Relaxed structures from a DFT study of interstitial C near the interface of SiO2 on the polar faces of 4H-SiC

They can include metastable forms and reference structures, such as a clean host or a free molecule. Learned potentials proposed many of the starting structures, and made any amorphous part.

A periodic cell (C183H16O126Si240, net moment 2 μB), relaxed in HSE06:
565
Lattice="10.6704 11.089 0 -11.524 11.089 0 -0.8096 0.6209 25.9901" pbc="T T T"
C 4.054 4.633 0.511
C 3.63 15.723 0.511
C 3.164 7.624 0.64
C 2.739 18.714 0.635
C 0.966 5.299 0.737
C -4.943 6.864 0.712
C 6.151 6.862 0.712
C -2.825 9.031 0.717
C 8.269 9.03 0.71
C -3.564 12.137 0.744
C 7.536 12.132 0.745
C -6.595 12.723 0.664
C 4.506 12.724 0.661
C 0.542 16.389 0.733
C 1.884 2.381 0.776
C -1.085 3.051 0.806
C -1.915 6.068 0.819
C 0.181 8.291 0.817
C -5.794 9.818 0.794
C 5.302 9.817 0.792
C -8.782 10.56 0.774
C 2.316 10.561 0.772
C -0.675 11.204 0.782
C 10.422 11.2 0.782
C 1.458 13.47 0.772
C -1.513 14.141 0.803
C -4.495 14.979 0.79
C 6.605 14.979 0.787
C -2.341 17.156 0.814
C -0.246 19.377 0.814
Si 2.748 5.851 1.181
Si -7.9 13.987 1.247
Si 3.199 13.988 1.243
Si 2.323 16.942 1.179
Si -6.224 8.087 1.34
Si 4.873 8.086 1.341
Si -4.065 10.328 1.283
Si 7.032 10.325 1.282
Si -5.792 16.217 1.301
Si 5.308 16.219 1.299
Si 0.605 3.579 1.401
Si -2.361 4.321 1.401
Si -0.228 6.586 1.448
Si -3.245 7.322 1.36
Si 1.893 8.82 1.355
Si -1.117 9.501 1.39
Si -7.066 11.043 1.375
Si 4.032 11.044 1.371
Si -10.067 11.751 1.394
Si 1.031 11.752 1.393
Si -4.931 13.265 1.363
Si 6.17 13.265 1.359
Si 0.178 14.668 1.396
Si -2.79 15.409 1.401
Si -0.655 17.673 1.446
Si -3.673 18.409 1.355
Si 1.466 19.907 1.354
Si -1.545 20.586 1.386
Si -1.894 12.455 1.511
Si 9.205 12.453 1.511
C 2.75 5.844 3.131
C 2.324 16.934 3.128
C -3.221 7.322 3.24
C -6.22 8.074 3.222
C 4.877 8.073 3.223
C 1.905 8.808 3.24
C -4.063 10.315 3.199
C 7.035 10.313 3.197
C 4.035 11.038 3.247
C -4.93 13.242 3.247
C 6.169 13.243 3.242
C -7.903 13.99 3.172
C 3.193 13.99 3.167
C -5.797 16.201 3.2
C 5.301 16.203 3.198
C -3.649 18.408 3.237
C 1.479 19.895 3.239
C 0.62 3.611 3.274
C -2.36 4.361 3.27
C -0.22 6.575 3.298
C -1.097 9.524 3.269
C -7.062 11.038 3.251
C -10.054 11.758 3.27
C 1.042 11.759 3.27
C -1.922 12.479 3.344
C 9.178 12.478 3.341
C 0.192 14.699 3.271
C -2.789 15.447 3.271
C -0.648 17.661 3.297
C -1.524 20.609 3.265
Si 2.343 4.129 3.828
Si 4.448 6.342 3.826
Si -4.506 8.574 3.838
Si 6.592 8.572 3.837
Si -6.214 14.479 3.85
Si 4.883 14.48 3.843
Si 1.913 15.218 3.823
Si 4.021 17.432 3.825
Si 0.213 1.898 3.927
Si -0.65 4.848 3.897
Si -3.66 5.598 3.857
Si 1.499 7.075 3.857
Si -1.515 7.807 3.894
Si -7.49 9.309 3.869
Si 3.607 9.309 3.869
Si 0.619 10.028 3.888
Si -2.371 10.753 3.907
Si 8.728 10.752 3.9
Si -5.353 11.52 3.868
Si 5.745 11.52 3.862
Si -8.338 12.27 3.863
Si 2.758 12.27 3.86
Si -0.216 12.986 3.929
Si -3.226 13.724 3.898
Si 7.875 13.725 3.89
Si -1.079 15.934 3.898
Si -4.088 16.685 3.858
Si 1.071 18.162 3.855
Si -1.943 18.893 3.892
Si 0.193 21.116 3.884
C 2.348 4.131 5.737
C -3.653 5.601 5.746
C 4.455 6.345 5.727
C -4.506 8.57 5.735
C 6.592 8.568 5.733
C -6.209 14.474 5.748
C 4.888 14.475 5.739
C 1.915 15.22 5.729
C -4.081 16.687 5.748
C 4.027 17.436 5.727
C 1.068 18.165 5.748
C 0.207 1.902 5.797
C -0.649 4.856 5.772
C 1.499 7.079 5.751
C -1.509 7.812 5.774
C -7.488 9.307 5.761
C 3.61 9.308 5.761
C 0.625 10.033 5.781
C -2.371 10.757 5.785
C 8.731 10.758 5.775
C -5.352 11.509 5.757
C 5.747 11.51 5.751
C -8.336 12.266 5.762
C 2.759 12.266 5.76
C -0.224 12.989 5.801
C -3.225 13.723 5.776
C 7.879 13.727 5.764
C -1.08 15.94 5.775
C -1.938 18.898 5.772
C 0.199 21.121 5.775
Si 0.646 3.634 6.38
Si -2.363 4.367 6.367
Si 2.767 5.849 6.386
Si -0.21 6.585 6.372
Si -3.231 7.333 6.361
Si -6.21 8.07 6.369
Si 4.887 8.066 6.365
Si -9.186 8.801 6.388
Si 1.913 8.803 6.394
Si -1.083 9.536 6.404
Si -4.08 10.28 6.397
Si 7.023 10.282 6.384
Si -7.057 11.029 6.39
Si 4.04 11.03 6.387
Si -10.037 11.761 6.403
Si 1.059 11.761 6.408
Si -1.942 12.487 6.391
Si 9.159 12.488 6.38
Si -4.937 13.23 6.38
Si 6.168 13.234 6.362
Si -7.908 13.986 6.389
Si 3.185 13.99 6.376
Si 0.216 14.72 6.383
Si -2.795 15.453 6.376
Si -5.793 16.204 6.364
Si 5.304 16.205 6.356
Si 2.338 16.936 6.382
Si -0.641 17.669 6.371
Si -3.659 18.419 6.363
Si -1.508 20.623 6.396
C -2.354 4.368 8.241
C -5.368 5.12 8.237
C -0.202 6.593 8.246
C -3.231 7.342 8.234
C 9.161 12.486 8.249
C 6.173 13.23 8.234
C -5.794 16.208 8.247
C -0.635 17.673 8.246
C -3.661 18.426 8.237
C 0.653 3.636 8.255
C 2.766 5.851 8.284
C -6.207 8.069 8.262
C 4.889 8.063 8.255
C -9.184 8.801 8.276
C 1.915 8.806 8.285
C -1.079 9.543 8.287
C -4.08 10.284 8.286
C 7.032 10.286 8.268
C -7.058 11.026 8.284
C 4.045 11.03 8.284
C -10.037 11.764 8.29
C 1.059 11.765 8.297
C -1.943 12.484 8.262
C -4.941 13.221 8.26
C -7.905 13.981 8.286
C 3.185 13.988 8.265
C 0.222 14.72 8.261
C -2.791 15.451 8.252
C 2.336 16.935 8.279
C -1.502 20.628 8.277
Si -1.048 3.113 8.841
Si -1.926 6.127 8.816
Si -4.531 14.952 8.838
Si 6.578 14.961 8.819
Si -2.358 17.209 8.825
Si 1.06 5.355 8.911
Si -4.928 6.838 8.883
Si -7.903 7.569 8.912
Si 3.195 7.575 8.925
Si 0.206 8.312 8.909
Si -2.794 9.054 8.904
Si -5.785 9.788 8.919
Si 5.333 9.777 8.888
Si -8.759 10.526 8.912
Si 2.336 10.53 8.921
Si -11.753 11.271 8.902
Si -0.657 11.273 8.917
Si -3.649 12.011 8.914
Si 7.458 12.015 8.898
Si -6.638 12.745 8.938
Si 4.473 12.774 8.892
Si -9.608 13.496 8.922
Si 1.491 13.495 8.927
Si -1.48 14.199 8.851
Si -7.486 15.704 8.921
Si 3.612 15.702 8.915
Si 0.63 16.437 8.912
Si -5.359 17.928 8.896
Si -0.22 19.392 8.896
Si -3.215 20.138 8.893
C -1.034 3.101 10.698
C -4.092 3.872 10.664
C -1.924 6.138 10.659
C -1.471 14.186 10.71
C -4.543 14.944 10.688
C -2.36 17.215 10.671
C 1.057 5.351 10.818
C -4.925 6.837 10.777
C -7.897 7.567 10.815
C 3.197 7.577 10.836
C 0.206 8.311 10.798
C -2.794 9.055 10.798
C -5.785 9.786 10.821
C 5.352 9.772 10.77
C -8.763 10.525 10.798
C 2.345 10.537 10.824
C -11.754 11.277 10.791
C -0.657 11.284 10.809
C -3.65 12.015 10.818
C 7.467 12.021 10.807
C 4.487 12.797 10.783
C -9.61 13.503 10.824
C 1.491 13.505 10.837
C -7.483 15.704 10.826
C 3.617 15.698 10.824
C 0.627 16.43 10.82
C -5.363 17.933 10.799
C -0.22 19.382 10.783
C -3.206 20.134 10.783
C -6.643 12.742 10.864
Si -2.347 4.372 11.075
Si -2.792 15.45 11.091
Si 4.093 11.048 11.308
Si -1.495 1.432 11.442
Si 0.611 3.628 11.45
Si -5.317 5.099 11.378
Si -0.252 6.573 11.39
Si -3.209 7.308 11.38
Si -9.19 8.799 11.411
Si -1.076 9.554 11.405
Si -4.077 10.284 11.437
Si 7.051 10.282 11.414
Si -10.042 11.768 11.401
Si 1.056 11.783 11.44
Si -1.946 12.518 11.446
Si -4.921 13.257 11.447
Si 6.206 13.283 11.414
Si -5.753 16.192 11.396
Si 2.342 16.932 11.448
Si -0.682 17.652 11.393
Si -3.64 18.396 11.387
Si -1.492 20.631 11.386
Si 2.767 5.848 11.461
Si -6.191 8.062 11.457
Si 4.893 8.085 11.489
Si 1.908 8.804 11.454
Si -7.071 11 11.476
Si -7.92 13.994 11.496
Si 3.189 13.982 11.503
Si 0.177 14.71 11.463
C -2.33 4.366 12.796
C -2.793 15.437 12.813
C 4.397 11.152 13.08
C -5.272 5.084 13.257
C -0.301 6.529 13.285
C -3.195 7.275 13.274
C 1.82 8.746 13.331
C -9.203 8.791 13.282
C -1.086 9.569 13.277
C -4.087 10.278 13.326
C 7.11 10.271 13.302
C -10.035 11.767 13.257
C 0.992 11.798 13.302
C 6.277 13.343 13.347
C -5.712 16.178 13.28
C 2.358 16.944 13.35
C -0.713 17.621 13.292
C -3.628 18.37 13.283
C -1.468 20.638 13.254
C -1.49 1.458 13.417
C 0.57 3.629 13.398
C 2.777 5.851 13.365
C -6.175 8.052 13.397
C -7.075 10.978 13.398
C -1.994 12.545 13.403
C -4.916 13.27 13.377
C 0.123 14.71 13.423
C 4.888 8.08 13.463
C -7.94 14.008 13.455
C 3.169 13.993 13.484
Si -0.891 4.806 13.831
Si -3.446 5.443 13.777
Si -1.505 7.82 13.841
Si -1.338 15.886 13.845
Si -3.891 16.536 13.793
Si -1.924 18.905 13.84
Si -2.691 2.917 13.851
Si -6.539 6.295 13.909
Si 4.544 6.291 13.947
Si 1.38 7.024 13.911
Si -10.452 10.042 13.875
Si 0.612 10.061 13.915
Si -2.386 10.775 13.929
Si 8.794 10.767 13.917
Si 5.961 11.608 13.9
Si -3.191 13.979 13.863
Si 0.997 18.16 13.886
Si 0.241 1.876 13.983
Si 2.248 4.183 14.038
Si -4.435 8.523 13.954
Si 6.661 8.547 13.969
Si -7.534 9.211 14.027
Si -5.359 11.519 13.966
Si -8.356 12.235 13.956
Si -0.294 12.965 14.002
Si -6.182 14.504 13.96
Si 4.946 14.506 13.958
Si 1.814 15.289 14.044
C 3.562 10.824 14.152
Si 2.558 12.342 14.19
Si 3.412 9.03 14.265
C -2.354 4.422 15.116
C -2.814 15.499 15.129
H 0.837 18.24 15.332
H 1.22 7.023 15.364
O -6.303 6.16 15.537
O -1.557 7.942 15.472
O -10.409 10.211 15.519
O 8.771 10.512 15.549
O 5.726 11.585 15.506
O -1.98 19.032 15.471
O 0.435 1.652 15.644
O 4.733 6.109 15.579
O -4.108 8.549 15.585
O 6.999 8.582 15.593
O -7.768 8.938 15.644
O 0.723 10.265 15.556
O -2.376 10.503 15.561
O -5.466 11.523 15.584
O -8.565 12.119 15.585
O -6.02 14.691 15.592
O 5.116 14.724 15.586
O 1.54 15.597 15.65
O 1.979 4.43 15.658
O -0.278 12.681 15.668
O 3.156 8.55 15.79
O 2.205 12.544 15.779
Si -2.616 8.991 16.125
Si -3.024 20.097 16.121
H -2.372 4.454 16.202
Si -9.987 11.631 16.212
H -2.833 15.535 16.215
Si 0.916 11.708 16.308
Si -6.387 15.95 16.538
Si 4.76 16.006 16.507
H -0.697 1.758 17.095
Si 2.338 4.977 17.144
Si -8.031 8.244 17.101
Si 5.769 11.804 17.097
H -1.289 12.811 17.059
Si 1.966 16.229 17.085
O 2.005 17.841 17.079
Si -5.336 11.819 17.152
O 2.294 6.579 17.318
Si 2.938 8.059 17.305
O 7.015 12.789 17.356
O -4.121 12.858 17.35
O -7.682 15.551 17.421
O 3.446 15.659 17.378
O -4.833 5.286 17.645
O -2.348 8.923 17.693
O 4.435 12.534 17.677
O -5.315 16.339 17.677
O -2.78 20.036 17.69
O -6.58 8.172 17.791
O 5.926 10.33 17.768
O -9.869 11.491 17.814
O -6.673 12.526 17.75
O -1.08 1.519 17.948
O -5.06 10.389 17.874
O 1.1 11.449 17.884
O 4.412 8.078 17.956
O -1.567 12.652 17.973
O -9.027 9.095 18.051
O 1.954 9.011 18.161
O 1.441 4.333 18.32
O 1.076 15.69 18.322
Si 8.177 13.208 18.39
Si -2.977 13.253 18.417
O -2.399 3.744 18.485
O -2.872 14.875 18.528
Si -5.533 9.04 18.642
O -2.153 6.45 18.703
Si 5.506 9.033 18.651
O -2.61 17.574 18.735
Si -2.718 7.955 18.931
Si -9.617 10.317 18.933
Si -3.162 19.087 18.935
O -4.329 8.035 19.017
Si 1.401 10.284 18.992
O -4.773 19.167 19.023
Si 4.103 13.291 19.079
Si -5.22 5.013 19.234
Si -6.965 13.254 19.173
O 2.546 13.692 19.233
Si -5.689 16.094 19.273
O -8.525 13.597 19.39
O -6.051 14.533 19.442
O 5.049 14.547 19.353
Si -2.402 5.034 19.465
Si -2.873 16.166 19.506
Si 1.451 14.798 19.635
Si 1.852 3.584 19.705
O 0.006 10.016 19.734
H 4.404 16.99 19.731
O -0.356 21.114 19.659
O 7.759 12.524 19.793
O -3.398 12.56 19.815
H -6.756 16.967 19.751
O -6.232 9.492 20.012
O 4.871 9.576 20.018
O -3.875 5.183 20.12
O -8.57 10.638 20.15
O 2.481 10.641 20.168
O 4.504 12.244 20.23
O 0.09 14.104 20.171
O -4.348 16.324 20.152
O 0.518 2.881 20.288
O -2.088 8.552 20.279
O -6.501 12.183 20.277
O -2.503 19.711 20.256
O -1.292 4.802 20.608
Si -7.024 10.718 20.677
Si 4.03 10.775 20.666
O -1.775 15.924 20.659
Si -1.436 20.782 20.815
O 2.376 4.623 20.866
Si -1.076 9.659 20.866
O 2.01 15.729 20.869
Si -0.537 3.561 21.327
O -1.935 10.938 21.346
O 9.262 10.983 21.336
Si 8.236 12.238 21.3
Si -2.883 12.251 21.305
Si -0.95 14.677 21.285
O -1.969 13.522 21.738
O -1.615 2.464 21.782
O 1.042 6.691 21.77
O 0.63 17.773 21.757
O -0.296 8.994 22.119
O -0.667 20.085 22.059
Si 1.628 5.231 22.176
O -6.58 10.651 22.234
O 4.471 10.72 22.222
O 6.902 11.997 22.204
O -4.201 12.051 22.241
Si 1.23 16.32 22.168
O 0.38 4.217 22.511
O -0.015 15.296 22.476
Si 0.182 7.616 22.781
Si -0.225 18.713 22.758
Si -5.491 11.518 23.083
Si 5.604 11.524 23.07
O -1.132 6.762 23.227
O -1.544 17.872 23.222
O 2.528 5.477 23.5
O 2.106 16.575 23.505
O -6.331 12.636 23.855
O 4.808 12.665 23.861
O 0.728 19.008 24.039
O -2.278 4.454 24.135
O 1.143 7.904 24.058
O -2.694 15.551 24.129
O -7.403 14.785 24.246
O 3.692 14.789 24.244
O -1.326 2.035 24.35
O -6.027 5.998 24.324
O -7.162 8.192 24.287
O -4.421 8.248 24.305
O 3.928 8.186 24.287
O 2.365 10.11 24.349
O 6.143 10.632 24.292
O -4.937 10.65 24.314
O -1.773 13.123 24.342
O -6.46 17.084 24.322
O -4.851 19.329 24.305
O -8.719 10.122 24.353
O -2.39 10.381 24.364
O -11.105 11.234 24.357
O -0.005 11.258 24.354
O -8.918 12.681 24.394
O 2.205 12.667 24.383
O -2.829 21.477 24.357
Si -1.513 5.863 24.502
Si -1.93 16.964 24.492
Si -7.853 16.259 24.612
Si 3.249 16.263 24.614
Si -5.781 7.518 24.836
Si 5.31 7.514 24.836
Si -8.658 8.567 24.776
Si 2.432 8.559 24.781
Si 7.304 9.673 24.847
Si -7.46 13.292 24.773
Si 3.653 13.294 24.769
Si -3.785 9.675 24.855
Si -9.606 11.322 24.924
Si 1.496 11.323 24.921
Si -1.469 11.633 24.911
Si 9.628 11.627 24.912
Si -2.298 3.116 25.076
Si -2.732 14.213 25.072
O -0.103 5.658 25.318
O -0.523 16.753 25.312
O -2.543 6.762 25.377
O -4.084 13.237 25.36
O 7.029 13.22 25.36
O -2.964 17.854 25.373
H 0.992 3.012 25.673
H -0.649 8.868 25.713
H 4.463 10.448 25.69
H -6.634 10.452 25.693
H 0.566 14.099 25.669
H -5.274 15.586 25.686
H 5.828 15.588 25.683
H -1.074 19.952 25.71
